Relaxed structures: amorphous As41Ge22S37

A learned potential made each cell by melting and quenching, and DFT then relaxed it at 0 K.

A cell of the glass, with its volume free (As40Ge22S36), relaxed in r2SCAN+rVV10:
98
Lattice="13.6514 0 0 0 13.6514 0 0 0 13.6514" pbc="T T T"
Ge 12.267 4.759 0.055
As 0.497 0.353 0.54
As 10.044 0.424 0.74
As 3.505 5.741 0.652
Ge 5.57 7.036 0.864
S 1.086 8.895 0.941
S 5.167 9.277 0.865
As 13.013 11.819 1.181
S 12.422 6.585 1.348
As 8.103 11.43 1.338
Ge 12.125 1.387 1.604
S 11.33 3.483 1.595
As 5.31 13.473 1.746
As 3.83 1.818 1.77
As 3.308 11.928 1.78
As 1.982 0.271 2.56
As 7.547 2.236 2.633
S 6.619 6.136 2.638
As 7.574 9.45 2.725
As 9.715 12.669 2.722
As 1.497 4.192 2.776
As 3.012 6.158 3.049
S 11.42 9.141 3.238
Ge 13.314 5.771 3.288
Ge 5.278 2.755 3.572
S 12.227 1.017 3.83
As 7.783 0.115 3.924
As 5.093 5.251 4.068
Ge 9.447 9.338 4.206
As 6.102 10.603 4.321
As 9.039 3.029 4.516
S 0.558 7.505 4.468
S 1.558 3.28 4.848
S 11.95 4.752 4.773
Ge 13.021 2.775 4.992
Ge 12.392 8.598 5.189
S 9.062 7.395 5.286
As 4.869 8.688 5.299
S 8.935 1.085 5.638
S 5.151 1.647 5.56
S 9.678 11.116 5.557
S 7.774 4.402 5.83
As 3.23 10.367 6.089
S 12.977 10.614 6.056
As 7.551 11.461 6.199
As 10.797 7.208 6.674
Ge 6.192 3.163 6.807
S 12.454 1.771 6.899
S 4.772 4.816 7.267
As 6.124 7.977 7.324
S 4.667 11.688 7.257
S 2.351 1.967 7.737
As 7.552 9.835 8.033
As 10.138 9.085 8.198
Ge 2.412 9.262 8.183
Ge 12.615 9.944 8.166
Ge 2.897 4.142 8.299
S 0.437 8.179 8.258
Ge 0.302 2.374 8.458
S 6.913 2.098 8.615
S 10.208 4.041 8.595
As 4.322 7.875 9.084
As 13.549 4.682 9.185
Ge 4.276 11.412 9.479
Ge 8.289 3.574 9.609
S 2.083 11.022 9.564
As 10.021 0.6 9.676
As 10.164 11.773 9.682
S 7.454 5.63 9.78
S 4.798 13.502 9.975
S 13.608 0.881 10.107
As 12.498 11.303 10.222
Ge 11.611 3.85 10.355
As 9.877 8.516 10.646
As 5.414 9.53 10.589
Ge 3.515 3.495 10.719
S 8.334 0.521 11.189
Ge 1.303 4.643 11.225
As 11.783 1.497 11.26
As 12.218 9.117 11.314
As 8.72 10.618 11.332
S 4.3 5.557 11.487
S 1.091 6.887 11.513
Ge 6.464 5.297 11.719
As 8.697 2.656 11.902
S 10.947 5.32 11.981
Ge 4.182 13.638 12.11
S 3.028 1.885 12.347
S 6.624 3.24 12.588
Ge 3.937 9.523 12.603
S 7.194 6.988 12.954
As 2.792 11.748 13.039
S 0.408 3.637 13.061
As 0.318 10.332 13.074
Ge 2.378 7.643 13.179
As 11.257 12.321 13.165
S 6.071 13.486 13.293
As 9.863 10.335 13.547

A cell of the glass, with its volume free (As42Ge22S38), relaxed in r2SCAN+rVV10:
102
Lattice="13.7588 0 0 0 13.7588 0 0 0 13.7588" pbc="T T T"
As 9.931 2.073 0.041
As 13.433 10.053 0.221
As 10.648 4.413 0.295
As 12.68 13.407 0.539
As 8.413 5.446 0.649
Ge 12.299 7.938 0.794
As 11.434 11.345 0.921
As 13.667 5.912 1.037
As 3.637 8.192 1.018
As 5.586 6.592 1.239
S 6.64 0.521 1.397
As 3.111 3.702 1.444
Ge 8.662 7.751 1.696
S 2.89 0.176 1.791
Ge 11.326 1.196 1.88
As 1.174 10.114 2.201
S 4.967 11.04 2.201
As 13.186 2.744 2.274
As 11.902 4.806 2.401
S 10.841 8.038 2.473
As 8.479 10.93 2.466
Ge 6.638 12.493 2.737
As 4.367 5.25 2.927
As 2.631 7.088 2.997
Ge 1.833 12.381 3.061
Ge 5.853 1.554 3.237
As 3.345 1.922 3.179
S 7.387 3.206 3.483
S 10.092 0.642 3.685
Ge 10.041 12.178 3.869
S 13.754 13.39 3.898
S 13.596 9.718 3.973
S 4.211 8.148 4.282
As 7.675 9.341 4.261
Ge 4.457 10.393 4.296
Ge 12.472 11.608 4.277
S 6.258 13.62 4.668
S 2.822 11.766 4.975
S 10.892 3.709 5.209
S 0.02 6.095 5.345
S 7.059 5.884 5.648
As 9.775 9.372 5.567
Ge 7.513 3.673 5.672
S 0.721 2.725 5.884
As 6.341 10.723 5.864
Ge 12.839 4.265 6.16
S 3.431 4.868 6.152
As 9.403 11.765 6.18
As 12.024 0.693 6.683
As 5.16 6.414 6.779
As 11.779 11.99 6.839
S 5.996 2.574 6.863
Ge 1.676 6.02 6.91
As 9.624 3.436 7.088
As 9.603 0.856 7.199
S 2.281 8.181 7.201
S 12.471 8.776 7.501
As 6.226 8.967 7.542
Ge 8.6 8.772 7.623
Ge 1.132 2.527 8.098
S 1.435 11.264 8.2
S 12.419 4.627 8.342
S 3.171 1.626 8.426
S 9.43 6.898 8.446
Ge 0.664 9.126 8.451
As 7.007 3.457 8.707
As 13.025 1.104 8.929
As 0.823 4.835 8.988
As 5.885 5.658 9.092
Ge 10.849 11.897 9.156
S 9.61 0.049 9.389
Ge 11.279 8.028 9.429
As 4.499 10.828 9.365
S 9.662 9.973 9.457
Ge 0.362 12.733 9.556
S 3.835 5.02 9.797
S 6.596 11.368 9.966
Ge 3.998 2.802 10.144
S 4.23 8.696 10.202
S 6.141 2.207 10.314
S 0.53 8.353 10.565
S 12.488 11.673 10.689
S 1.731 13.534 11.129
Ge 3.423 12.052 11.319
As 7.527 8.24 11.562
Ge 2.485 8.78 11.583
As 7.523 5.73 12.144
S 3.147 2.527 12.182
Ge 6.617 11.644 12.195
As 11.885 1.222 12.519
S 11.206 7.708 12.582
As 10.09 11.078 12.593
S 4.929 13.087 12.59
As 12.795 4.761 12.75
As 5.122 5.65 12.791
S 2.58 10.614 12.806
S 6.339 9.48 13.09
S 2.356 7.182 13.167
As 9.292 8.754 13.176
As 8.488 12.722 13.19
As 13.704 2.633 13.533
As 4.903 3.248 13.497

A cell of the glass, with its volume free (As40Ge22S36), relaxed in r2SCAN+rVV10:
98
Lattice="13.5588 0 0 0 13.5588 0 0 0 13.5588" pbc="T T T"
S 5.79 8.709 0.219
As 10.163 4.337 0.265
S 6.938 5.132 0.299
S 0.031 0.191 0.512
As 12.815 9.945 0.745
S 6.568 12.231 0.669
As 10.82 6.732 0.793
S 9.987 12.724 0.97
Ge 3.724 8.221 1.138
Ge 7.483 10.174 1.084
S 12.362 3.006 1.462
Ge 5.968 1.192 1.568
S 3.831 6.053 1.609
As 13.17 6.668 1.714
Ge 11.959 13.168 1.994
S 7.873 1.732 2.643
Ge 6.533 7.373 2.735
Ge 13.084 4.508 2.846
S 2.866 9.283 2.879
As 12.553 11.034 2.929
S 7.92 9.458 3.074
S 4.444 0.759 3.252
S 1.73 4.038 3.322
As 1.257 11.945 3.316
As 0.839 0.837 3.664
As 12.659 7.93 3.841
As 11.93 1.099 3.93
S 7.559 5.624 3.857
As 4.542 10.56 3.938
As 10.478 6.757 4.037
Ge 5.235 8.319 4.7
Ge 7.464 1.166 4.758
As 4.742 3.809 4.771
As 11.735 4.716 4.89
S 7.602 12.485 5.106
As 5.072 1.427 5.311
As 2.297 4.442 5.481
As 0.024 6.299 5.498
As 11.474 12.756 5.512
As 1.124 10.906 5.568
S 3.398 7.523 5.817
S 9.145 2.169 5.873
As 1.507 0.78 6.011
Ge 7.164 6.033 6.004
As 3.485 11.499 6.029
As 0.411 2.939 6.264
S 6.848 8.262 6.303
Ge 10.264 7.159 6.463
S 5.619 4.568 6.715
As 13.522 12.668 6.919
S 10.032 9.361 6.987
As 10.132 0.593 7.135
As 8.253 12.5 7.255
S 8.854 5.682 7.391
As 12.415 6.873 7.579
As 12.234 9.367 7.59
As 4.435 7.582 7.852
Ge 3.881 9.994 7.99
S 7.068 0.646 8.251
S 11.361 3.489 8.263
As 0.102 3.714 8.601
S 3.481 0.675 8.657
S 5.665 11.003 9.016
Ge 5.386 13.217 9.335
As 2.417 7.198 9.374
As 1.967 9.66 9.548
S 4.503 4.559 9.776
As 0.126 1.628 9.895
Ge 11.606 9.092 9.94
S 10.088 12.8 10.034
Ge 10.335 2.922 10.198
S 10.014 7.54 10.397
As 2.426 1.104 10.625
S 6.011 7.875 10.568
As 7.929 3.069 10.808
Ge 4.217 6.5 10.984
S 13.465 11.934 10.97
Ge 3.149 3.419 11.142
Ge 11.328 11.246 11.062
S 13.185 8.139 11.281
S 5.444 0.163 11.519
As 10.74 0.842 11.502
S 1.342 4.733 11.539
As 5.593 9.813 11.662
Ge 3.1 9.934 11.715
As 11.58 4.307 11.814
Ge 11.488 6.845 11.951
As 8.321 5.207 12.088
As 7.432 12.85 12.148
As 0.082 2.957 12.18
As 8.604 1.512 12.657
S 2.347 8.197 12.954
S 8.934 9.595 13.04
S 2.714 11.733 13.01
S 4.122 3.215 13.146
Ge 0.463 11.766 13.136
Ge 4.775 5.354 13.231
Ge 10.728 10.925 13.41

A cell of the glass, with its volume free (As42Ge22S38), relaxed in r2SCAN+rVV10:
102
Lattice="13.7744 0 0 0 13.7744 0 0 0 13.7744" pbc="T T T"
Ge 2.705 3.022 0.287
As 8.341 1.846 0.694
As 10.997 4.597 0.676
As 7.954 9.242 0.733
As 3.751 10.178 0.826
As 10.031 13.733 0.774
As 13.053 1.698 1.208
S 12.887 11.544 1.207
Ge 5.497 1.854 1.319
S 1.806 4.826 1.296
As 10.505 6.952 1.345
As 3.74 7.689 1.359
As 8.047 6.925 1.633
As 2.67 13.326 1.986
Ge 0.16 13.291 2.131
S 2.68 1.798 2.197
As 9.625 3.331 2.277
S 13.41 7.444 2.352
S 5.029 11.021 2.505
As 11.067 1.29 2.648
S 5.857 3.778 2.564
Ge 8.936 11.26 2.571
Ge 1.768 7.88 2.876
S 5.162 7.378 3.073
S 10.834 10.192 3.524
Ge 1.844 4.439 3.6
S 1.654 9.989 3.611
S 13.382 4.158 4.174
S 10.502 6.318 4.233
Ge 12.771 6.312 4.21
S 5.623 0.586 4.324
Ge 3.777 10.327 4.275
S 13.552 13.036 4.314
Ge 3.485 13.672 4.356
Ge 5.484 2.832 4.513
As 7.251 11.046 4.519
S 2.161 6.5 4.574
Ge 11.669 11.901 4.698
As 4.705 8.262 5.163
S 9.957 13.292 5.187
As 7.152 8.733 5.371
S 2.261 1.384 5.549
As 3.221 3.385 5.53
S 7.377 3.395 5.617
S 3.541 11.946 5.773
Ge 10.682 7.677 6.067
S 12.942 7.388 6.156
As 8.64 11.835 6.381
As 12.462 1.68 6.585
S 12.374 10.977 6.602
Ge 10.352 10.07 6.782
S 5.307 5.883 7.083
As 10.652 3.328 7.182
Ge 6.453 4.019 7.539
S 9.37 6.512 7.477
S 7.042 9.376 7.541
As 1.937 8.953 7.626
S 4.911 2.443 7.975
As 0.367 2.956 7.995
As 1.727 6.474 8.14
S 4.015 9.595 8.303
As 11.813 0.218 8.536
As 12.338 4.603 8.552
Ge 8.58 8.199 8.729
Ge 3.922 5.752 8.872
S 10.138 9.787 9.022
As 4.495 13.05 9.029
As 10.052 1.906 9.179
S 2.454 0.215 9.345
S 7.677 4.342 9.327
As 0.774 9.918 9.532
As 12.883 8.035 9.599
As 3.932 3.465 9.718
As 13.433 1.507 9.918
As 3.885 10.9 10.176
As 0.862 6.495 10.424
As 11.714 3.214 10.566
S 4.714 6.6 10.767
As 5.608 0.433 10.922
As 7.855 7.375 10.943
As 6.156 10.216 10.889
Ge 5.922 4.509 11.021
As 9.996 6.047 10.98
As 2.069 8.551 11.224
As 7.319 12.412 11.348
Ge 2.211 0.384 11.584
S 11.677 11.097 11.642
Ge 12.562 9.017 11.817
As 8.971 9.278 12.228
S 1.315 2.297 12.417
S 8.572 2.579 12.358
S 1.278 12.31 12.415
S 4.173 13.575 12.535
As 10.708 7.663 12.735
Ge 9.15 4.694 12.853
Ge 12.885 12.453 12.944
As 11.818 0.882 12.99
S 0.675 8.92 12.997
S 4.734 3.279 13.297
Ge 5.913 10.241 13.378
S 6.951 12.263 13.591
S 7.275 5.647 13.722

A cell of the glass, with its volume free (As40Ge22S36), relaxed in r2SCAN+rVV10:
98
Lattice="13.5543 0 0 0 13.5543 0 0 0 13.5543" pbc="T T T"
As 11.786 13.069 0.241
As 7.125 4.781 0.32
S 1.662 6.164 0.329
As 10.955 10.706 0.367
As 0.754 9.558 0.487
S 12.866 3.763 0.674
Ge 6.699 7.096 0.948
S 3.957 10.127 1.032
S 7.349 11.61 1.009
As 9.754 0.428 1.321
Ge 10.029 6.352 1.326
S 12.07 7.206 1.404
As 2.846 2.46 1.565
Ge 1.272 4.361 1.579
S 4.804 7.153 2.106
S 8.531 7.862 2.104
Ge 5.502 11.318 2.144
As 12.61 10.244 2.209
As 13.197 12.636 2.255
S 4.621 3.526 2.464
Ge 8.004 4.218 2.588
S 4.908 13.389 2.734
S 10.172 4.63 2.765
As 11.036 1.541 3.157
S 7.472 2.152 3.256
As 1.588 1.586 3.49
S 0.934 5.049 3.711
S 6.057 9.951 3.843
S 2.138 11.312 3.944
As 9.843 11.566 3.904
Ge 3.164 13.305 4.151
Ge 5.365 7.058 4.327
As 11.798 13.054 4.266
As 4.123 4.489 4.424
S 7.344 5.481 4.447
As 9.158 1.79 4.759
As 1.933 3.537 5.03
Ge 8.227 12.927 5.266
As 12.197 8.585 5.583
Ge 6.545 11.036 5.777
Ge 6.124 4.125 5.902
S 3.002 8.222 5.863
As 10.334 10.268 5.897
S 10.125 4.527 5.988
Ge 2.436 10.402 5.986
S 3.881 0.062 6.257
As 8.199 9.101 6.321
S 13.221 2.122 6.368
Ge 12.27 5.225 6.589
S 7.303 2.466 6.895
As 0.113 10.269 6.947
As 4.343 11.606 7.15
S 11.436 7.411 7.293
As 11.256 1.78 7.434
S 6.023 5.782 7.468
S 9.042 13.137 7.6
Ge 11.211 11.814 7.818
As 1.222 2.491 7.962
As 10.574 4.078 8.143
S 2.479 5.602 8.12
Ge 2.689 7.832 8.083
As 0.81 0.235 8.713
Ge 8.674 9.252 8.731
As 0.494 8.751 8.822
S 4.308 2.805 8.929
Ge 4.476 5.004 8.895
Ge 6.445 2.204 8.966
S 5.885 0.08 9.338
As 4.482 8.983 9.348
S 10.553 10.279 9.417
Ge 7.832 12.586 9.412
As 12.021 0.552 9.473
As 0.035 4.064 9.57
As 8.353 7.023 9.71
S 7.059 10.548 9.657
As 1.712 10.655 9.857
S 8.007 2.973 10.386
Ge 6.048 7.473 10.562
S 1.881 0.375 10.678
As 12.27 2.479 10.969
S 4.956 5.56 10.984
S 1.698 3.857 11.129
As 13.465 11.515 11.302
S 12.245 6.171 11.392
As 3.01 9.197 11.364
S 8.924 13.075 11.354
As 0.901 1.945 12.044
As 9.046 7.815 11.965
Ge 7.99 1.5 12.094
As 12.496 9.489 12.332
Ge 6.454 12.267 12.472
As 6.77 8.642 12.605
As 3.702 11.259 12.654
As 9.278 5.428 12.76
S 6.058 1.02 12.982
Ge 13.03 5.859 13.33
As 1.344 11.853 13.277
S 9.568 2.264 13.497

A cell of the glass, with its volume free (As42Ge22S38), relaxed in r2SCAN+rVV10:
102
Lattice="13.8858 0 0 0 13.8858 0 0 0 13.8858" pbc="T T T"
S 11.709 12.494 0.138
As 5.632 3.002 0.252
As 1.264 8.255 0.31
As 1.053 10.772 0.339
As 9.187 3.745 0.415
S 7.219 8.736 0.592
As 6.116 0.57 0.703
S 9.749 5.965 0.652
S 11.623 8.888 0.664
S 8.119 11.516 0.829
S 1.864 4.242 1.08
As 6.824 6.592 1.104
As 9.576 1.12 1.424
Ge 9.881 12.623 1.463
As 4.38 6.802 1.66
As 7.264 3.662 2.044
S 12.888 4.759 2.07
S 13.305 1.078 2.235
Ge 8.533 9.541 2.319
S 4.525 10.748 2.319
As 3.311 3.124 2.375
Ge 2.275 10.981 2.466
Ge 10.847 5.492 2.574
As 7.479 1.225 2.712
Ge 4.084 8.766 3.263
S 2.186 12.997 3.404
Ge 13.034 2.959 3.536
As 4.193 5.162 3.522
S 12.857 11.449 3.617
S 10.936 7.441 3.68
As 7.259 7.526 3.712
S 9.844 3.9 3.751
S 1.942 9.177 3.805
Ge 10.694 12.098 3.761
Ge 0.011 13.419 3.754
S 7.247 11.127 4.153
As 1.565 3.336 4.298
As 1.893 5.773 4.366
S 10.569 0.222 4.798
Ge 9.201 7.233 5.099
As 5.381 8.003 5.207
Ge 9.155 11.023 5.412
Ge 11.415 3.364 5.502
S 12.674 5.447 5.71
Ge 5.943 10.328 5.847
S 0.085 0.303 5.855
S 4.181 11.676 6.203
S 9.423 9.026 6.463
As 7.151 4.7 6.576
As 9.523 5.273 6.565
Ge 11.883 13.695 6.58
As 2.338 3.072 6.731
As 2.831 5.575 6.714
As 7.652 2.23 6.896
S 11.734 11.544 7.11
S 8.424 12.387 7.087
S 5.481 1.579 7.202
Ge 13.44 5.017 7.715
S 0.455 2.952 7.856
As 7.082 10.827 8.017
S 1.274 6.418 8.072
S 11.335 1.219 8.171
As 4.955 12.17 8.29
As 10.19 6.359 8.731
Ge 13.382 11.199 8.714
Ge 6.892 5.379 8.88
S 6.227 7.504 8.935
S 8.074 2 9.126
S 11.883 4.902 9.316
Ge 5.864 2.152 9.354
As 4.018 10.214 9.497
S 12.165 9.214 9.683
As 9.847 9.718 9.675
S 5.175 4.229 9.794
Ge 10.252 13.783 9.823
As 1.781 13.644 9.881
S 8.773 5.267 10.126
S 12.307 12.507 10.425
As 2.16 11.341 10.743
As 12.87 2.064 11.008
S 5.264 0.831 11.071
Ge 6.741 8.094 11.084
S 2.32 3.313 11.25
As 5.7 10.323 11.298
Ge 3.047 1.182 11.387
S 10.758 1.499 11.476
As 9.168 8.312 11.573
As 13.859 13.671 11.605
As 13.231 9.638 11.661
As 9.241 10.752 11.82
As 2.632 7.975 12.138
As 7.556 3.13 12.533
As 6.146 6.136 12.483
Ge 11.373 10.537 13.006
As 3.058 11.612 13.041
S 13.098 2.965 13.107
As 3.803 6.038 13.136
As 12.928 7.668 13.136
As 4.295 9.519 13.135
As 8.188 0.746 13.2
Ge 1.407 2.857 13.267
S 2.441 0.885 13.555
